Relaxed surfaces of LaIrO4 (P21/c)

Miller indices refer to the conventional cell with roughly a = 7.8 Å, b = 5.5 Å, c = 7.5 Å, beta = 100.0°. A slab's termination, or an adsorbate's site, needn't be the most stable one. Unless it was free, the lattice is the bulk crystal's, which may come from another functional.

A (100) slab (8 Ir, 8 La and 32 O atoms), relaxed in r2SCAN:
48
Lattice="5.5992 0 0 0 7.6522 0 0 0 28.7713" pbc="T T F"
O 2.926 1.316 7.919
O 5.473 5.142 7.919
O 0.113 1.034 8.233
O 2.687 4.86 8.233
La 1.36 3.064 8.809
La 1.44 6.89 8.809
Ir 4.139 1.143 9.327
Ir 4.26 4.969 9.327
O 4.63 3.044 9.396
O 3.769 6.87 9.396
O 2.377 1.466 10.333
O 0.422 5.293 10.333
O 5.238 0.781 10.957
O 3.161 4.607 10.957
Ir 1.299 1.214 11.939
O 0.869 3.138 11.862
Ir 1.5 5.04 11.939
O 1.931 6.964 11.862
O 2.759 1.506 13.138
La 4.333 3.236 13.138
O 0.041 5.332 13.138
La 4.065 7.063 13.138
O 0.116 1.112 13.526
O 2.684 4.938 13.526
O 5.483 3.402 15.245
O 2.915 7.228 15.245
La 1.266 1.277 15.634
O 2.841 3.007 15.634
La 1.534 5.103 15.634
O 5.558 6.833 15.634
Ir 4.3 3.3 16.832
Ir 4.099 7.126 16.832
O 4.73 1.375 16.91
O 3.668 5.201 16.91
O 0.361 3.733 17.815
O 2.438 7.559 17.815
O 3.222 3.048 18.438
O 5.177 6.874 18.438
O 0.97 1.469 19.376
Ir 1.46 3.369 19.445
O 1.83 5.295 19.376
Ir 1.34 7.195 19.445
La 4.239 1.448 19.96
La 4.16 5.274 19.96
O 5.486 3.478 20.539
O 2.913 7.304 20.539
O 2.673 3.197 20.853
O 0.127 7.023 20.853

A (100) slab with CH3 added as an adsorbate (1 C, 3 H, 16 Ir, 16 La and 64 O atoms, net moment 1 μB), relaxed in r2SCAN with the first 48 atoms held:
100
Lattice="5.5992 7.6522 0 -5.5992 7.6522 0 0 0 28.7713" pbc="T T F"
O -0.127 5.142 6.669
O -2.673 8.968 6.669
O 2.926 8.968 6.669
O -0.127 12.794 6.669
O 0.113 1.034 6.983
O -2.913 4.86 6.983
O 2.687 4.86 6.983
O 0.113 8.686 6.983
La 1.36 3.064 7.559
La -4.16 6.89 7.559
La 1.44 6.89 7.559
La 1.36 10.716 7.559
O -0.969 3.044 8.146
Ir -1.339 4.969 8.077
O -1.83 6.87 8.146
O 3.769 6.87 8.146
Ir -1.46 8.796 8.077
Ir 4.139 8.796 8.077
O -0.969 10.696 8.146
Ir -1.339 12.622 8.077
O 0.422 5.293 9.083
O -3.222 9.119 9.083
O 2.377 9.119 9.083
O 0.422 12.945 9.083
O -0.362 0.781 9.707
O -2.438 4.607 9.707
O 3.161 4.607 9.707
O -0.362 8.433 9.707
O 0.869 3.138 10.612
O -3.668 6.964 10.612
O 1.931 6.964 10.612
O 0.869 10.79 10.612
Ir 1.5 5.04 10.689
Ir -4.3 8.866 10.689
Ir 1.299 8.866 10.689
Ir 1.5 12.692 10.689
La -1.266 3.236 11.888
O 0.041 5.332 11.888
La -1.534 7.063 11.888
La 4.065 7.063 11.888
O -2.841 9.159 11.888
O 2.759 9.159 11.888
La -1.266 10.889 11.888
O 0.041 12.985 11.888
O 0.116 1.112 12.276
O -2.916 4.938 12.276
O 2.684 4.938 12.276
O 0.116 8.764 12.276
O -2.818 7.225 13.961
O 2.784 7.23 13.962
O -2.778 10.623 14.037
O 2.838 10.618 14.047
La 1.409 5.115 14.231
O -0.159 11.032 14.229
La 1.425 12.76 14.246
O -0.158 3.368 14.263
O -0.181 6.818 14.365
O -0.179 14.466 14.378
La 1.178 8.924 14.54
La -4.43 8.918 14.55
Ir -1.655 10.862 15.538
Ir -1.658 3.2 15.569
O -2.136 5.106 15.603
O 3.449 5.111 15.563
Ir -1.68 7.009 15.555
Ir 3.919 7.008 15.562
O -1.085 8.939 15.71
O 4.504 8.934 15.746
O -3.364 7.456 16.568
O 2.253 7.489 16.577
O -3.258 10.293 16.605
O 2.259 10.387 16.601
O -0.507 3.479 17.161
O -0.606 6.735 17.195
O -0.578 11.145 17.168
O -0.624 14.373 17.208
O 1.685 5.114 17.83
O 1.654 12.761 17.88
Ir 1.202 3.211 18.138
Ir -4.449 7.006 18.188
Ir 1.159 6.985 18.183
Ir 1.162 10.872 18.197
La 3.933 8.938 18.29
La -1.68 8.951 18.25
O 0.727 1.291 18.409
O 0.722 8.932 18.382
La -1.617 5.127 18.774
La -1.596 12.761 18.82
O -2.806 7.148 19.204
O 2.788 7.135 19.211
O 2.789 10.74 19.216
O -2.831 10.737 19.252
O 0.119 6.6 19.646
O 0.093 11.21 19.649
O -0.048 3.465 19.735
O 0.096 14.328 19.654
C 0.451 3.222 21.04
H 0.949 2.252 21.091
H 1.158 3.998 21.343
H -0.399 3.223 21.727

A (100) slab (16 Ir, 16 La and 64 O atoms), relaxed in r2SCAN with the first 48 atoms held:
96
Lattice="5.5992 7.6522 0 -5.5992 7.6522 0 0 0 28.7713" pbc="T T F"
O -0.127 5.142 6.669
O -2.673 8.968 6.669
O 2.926 8.968 6.669
O -0.127 12.794 6.669
O 0.113 1.034 6.983
O -2.913 4.86 6.983
O 2.687 4.86 6.983
O 0.113 8.686 6.983
La 1.36 3.064 7.559
La -4.16 6.89 7.559
La 1.44 6.89 7.559
La 1.36 10.716 7.559
O -0.969 3.044 8.146
Ir -1.339 4.969 8.077
O -1.83 6.87 8.146
O 3.769 6.87 8.146
Ir -1.46 8.796 8.077
Ir 4.139 8.796 8.077
O -0.969 10.696 8.146
Ir -1.339 12.622 8.077
O 0.422 5.293 9.083
O -3.222 9.119 9.083
O 2.377 9.119 9.083
O 0.422 12.945 9.083
O -0.362 0.781 9.707
O -2.438 4.607 9.707
O 3.161 4.607 9.707
O -0.362 8.433 9.707
O 0.869 3.138 10.612
O -3.668 6.964 10.612
O 1.931 6.964 10.612
O 0.869 10.79 10.612
Ir 1.5 5.04 10.689
Ir -4.3 8.866 10.689
Ir 1.299 8.866 10.689
Ir 1.5 12.692 10.689
La -1.266 3.236 11.888
O 0.041 5.332 11.888
La -1.534 7.063 11.888
La 4.065 7.063 11.888
O -2.841 9.159 11.888
O 2.759 9.159 11.888
La -1.266 10.889 11.888
O 0.041 12.985 11.888
O 0.116 1.112 12.276
O -2.916 4.938 12.276
O 2.684 4.938 12.276
O 0.116 8.764 12.276
O -2.81 7.23 13.961
O 2.79 7.23 13.962
O -2.769 10.617 14.04
O 2.831 10.617 14.037
O -0.155 3.372 14.248
La 1.416 5.112 14.24
O -0.157 11.027 14.249
La 1.42 12.764 14.241
O -0.172 6.82 14.374
O -0.174 14.469 14.377
La -4.421 8.921 14.55
La 1.181 8.922 14.549
Ir -1.652 3.209 15.547
Ir -1.653 10.862 15.547
O -2.135 5.111 15.555
O 3.456 5.111 15.559
Ir -1.672 7.008 15.56
Ir 3.926 7.006 15.562
O -1.089 8.942 15.73
O 4.509 8.942 15.729
O -3.351 7.488 16.566
O 2.249 7.49 16.568
O -3.325 10.389 16.595
O 2.27 10.392 16.591
O -0.571 3.523 17.176
O -0.614 6.72 17.208
O -0.577 11.173 17.176
O -0.616 14.368 17.209
O 1.687 5.124 17.872
O 1.687 12.778 17.865
Ir 1.174 3.238 18.188
Ir -4.44 7.004 18.183
Ir 1.159 7.007 18.185
Ir 1.173 10.889 18.185
La -1.676 8.95 18.254
La 3.927 8.951 18.257
O 0.723 1.295 18.354
O 0.717 8.946 18.352
La -1.595 5.119 18.858
La -1.595 12.772 18.866
O -2.808 7.156 19.199
O 2.791 7.16 19.2
O -2.797 10.74 19.217
O 2.805 10.74 19.211
O 0.126 3.585 19.651
O 0.122 6.664 19.656
O 0.13 11.239 19.65
O 0.122 14.318 19.656
